Relaxed structures: Im-3m Na(110) on Fm-3m Co2MnGe(100)

4 cells of Na(110) on 3 of Co2MnGe(100), with [001] along [011]; the film is strained by +1.6% and −4.2% in the plane and +2.3% along its normal. The learned potential PET-MAD placed the film on the substrate, for up to three pairs of terminations. DFT then relaxed up to 6 Å on each side of the interface, with the rest of the substrate held and the rest of the film rigid, and the same atoms of each slab alone.

The interface (Co30Ge15Mn15Na16), relaxed in r2SCAN+rVV10:
76
Lattice="4.0087 0 0 0 12.0262 0 0 0 38.4" pbc="T T F"
Ge 0 0 7.159
Mn 2.004 2.004 7.159
Ge 0 4.009 7.159
Mn 2.004 6.013 7.159
Ge 0 8.018 7.159
Mn 2.004 10.022 7.159
Co 2.004 0 8.576
Co 0 2.004 8.576
Co 2.004 4.009 8.576
Co 0 6.013 8.576
Co 2.004 8.018 8.576
Co 0 10.022 8.576
Mn 0 0 9.994
Ge 2.004 2.004 9.994
Mn 0 4.009 9.994
Ge 2.004 6.013 9.994
Mn 0 8.018 9.994
Ge 2.004 10.022 9.994
Co 2.004 0 11.411
Co 0 2.004 11.411
Co 2.004 4.009 11.411
Co 0 6.013 11.411
Co 2.004 8.018 11.411
Co 0 10.022 11.411
Ge 0 0 12.828
Mn 2.004 2.004 12.828
Ge 0 4.009 12.828
Mn 2.004 6.013 12.828
Ge 0 8.018 12.828
Mn 2.004 10.022 12.828
Co 2.004 0 14.245
Co 0 2.004 14.245
Co 2.004 4.009 14.245
Co 0 6.013 14.245
Co 2.004 8.018 14.245
Co 0 10.022 14.245
Mn 0.004 0.005 15.673
Ge 2.01 2.004 15.685
Mn 0 4.002 15.68
Ge 1.998 6.005 15.661
Mn 4.004 8.019 15.657
Ge 2.004 10.033 15.659
Co 2.013 0.005 17.104
Co 0.012 1.993 17.116
Co 2.005 4.008 17.123
Co 3.996 6.024 17.083
Co 1.995 8.021 17.067
Co 4.008 10.02 17.08
Ge 0.015 0.005 18.517
Ge 0.002 3.974 18.515
Mn 1.984 6.049 18.495
Ge 3.993 8.012 18.479
Mn 2.003 10.009 18.476
Mn 2.027 1.992 18.616
Co 0.036 1.978 20.006
Co 2.003 4.128 19.996
Co 0 9.972 20.012
Co 3.963 6.025 20.061
Co 1.968 8.04 20.079
Co 2.036 11.903 20.088
Na 2.125 2.329 22.236
Na 1.853 5.698 22.382
Na 3.867 8.351 22.379
Na 0.119 11.694 22.355
Na 0.842 3.738 25.415
Na 1.221 9.762 25.407
Na 2.978 0.762 25.574
Na 3.081 6.749 25.604
Na 1.024 0.706 28.568
Na 3.029 3.713 28.568
Na 1.024 6.719 28.568
Na 3.029 9.726 28.568
Na 3.032 0.713 31.53
Na 1.027 3.72 31.53
Na 3.032 6.726 31.53
Na 1.027 9.733 31.53

The strained slab of Im-3m Na(110) alone (Na16), relaxed in r2SCAN+rVV10:
16
Lattice="4.0087 0 0 0 12.0262 0 0 0 22.4" pbc="T T F"
Na 1.017 0.452 6.747
Na 1.014 6.462 6.748
Na 3.026 3.458 6.761
Na 3.011 9.47 6.769
Na 3.012 0.539 9.706
Na 1.025 3.543 9.704
Na 3.023 6.55 9.707
Na 1.005 9.555 9.701
Na 1.019 0.697 12.692
Na 3.023 3.703 12.692
Na 1.019 6.71 12.692
Na 3.023 9.716 12.692
Na 3.026 0.704 15.653
Na 1.022 3.71 15.653
Na 3.026 6.717 15.653
Na 1.022 9.723 15.653

The interface (Co30Ge15Mn15Na16), relaxed in r2SCAN+rVV10:
76
Lattice="4.0087 0 0 0 12.0262 0 0 0 38.4" pbc="T T F"
Co 2.004 0 7.007
Co 0 2.004 7.007
Co 2.004 4.009 7.007
Co 0 6.013 7.007
Co 2.004 8.018 7.007
Co 0 10.022 7.007
Mn 0 0 8.424
Ge 2.004 2.004 8.424
Mn 0 4.009 8.424
Ge 2.004 6.013 8.424
Mn 0 8.018 8.424
Ge 2.004 10.022 8.424
Co 2.004 0 9.841
Co 0 2.004 9.841
Co 2.004 4.009 9.841
Co 0 6.013 9.841
Co 2.004 8.018 9.841
Co 0 10.022 9.841
Ge 0 0 11.258
Mn 2.004 2.004 11.258
Ge 0 4.009 11.258
Mn 2.004 6.013 11.258
Ge 0 8.018 11.258
Mn 2.004 10.022 11.258
Co 2.004 0 12.676
Co 0 2.004 12.676
Co 2.004 4.009 12.676
Co 0 6.013 12.676
Co 2.004 8.018 12.676
Co 0 10.022 12.676
Mn 0 0 14.093
Ge 2.004 2.004 14.093
Mn 0 4.009 14.093
Ge 2.004 6.013 14.093
Mn 0 8.018 14.093
Ge 2.004 10.022 14.093
Co 2.017 -0.001 15.515
Co 0.001 2.007 15.512
Co 1.997 4.012 15.519
Co 4.002 6.013 15.518
Co 1.999 8.015 15.519
Co 0.003 10.019 15.512
Ge 0.027 0 16.91
Mn 2.008 2.006 16.934
Ge 3.992 4.012 16.922
Mn 1.99 6.013 16.948
Ge 3.996 8.014 16.922
Mn 2.011 10.019 16.934
Co 2.058 0 18.358
Co 0.006 2.004 18.362
Co 1.972 4.007 18.375
Co 3.984 6.013 18.391
Co 1.98 8.018 18.376
Co 0.012 10.022 18.359
Ge 2.018 1.99 19.763
Mn 3.956 3.995 19.832
Ge 1.957 6.008 19.797
Mn 3.97 8.036 19.823
Ge 2.03 10.039 19.767
Mn 0.086 12.021 19.806
Na 2.453 0.106 22.298
Na 3.578 6.107 22.336
Na 1.5 3.257 22.444
Na 1.245 9.09 22.494
Na 1.065 0.214 25.5
Na 3.28 3.235 25.509
Na 1.296 6.23 25.466
Na 3.223 9.228 25.519
Na 3.218 0.18 28.539
Na 1.214 3.187 28.539
Na 3.218 6.193 28.539
Na 1.214 9.2 28.539
Na 1.216 0.187 31.501
Na 3.221 3.194 31.501
Na 1.216 6.2 31.501
Na 3.221 9.207 31.501
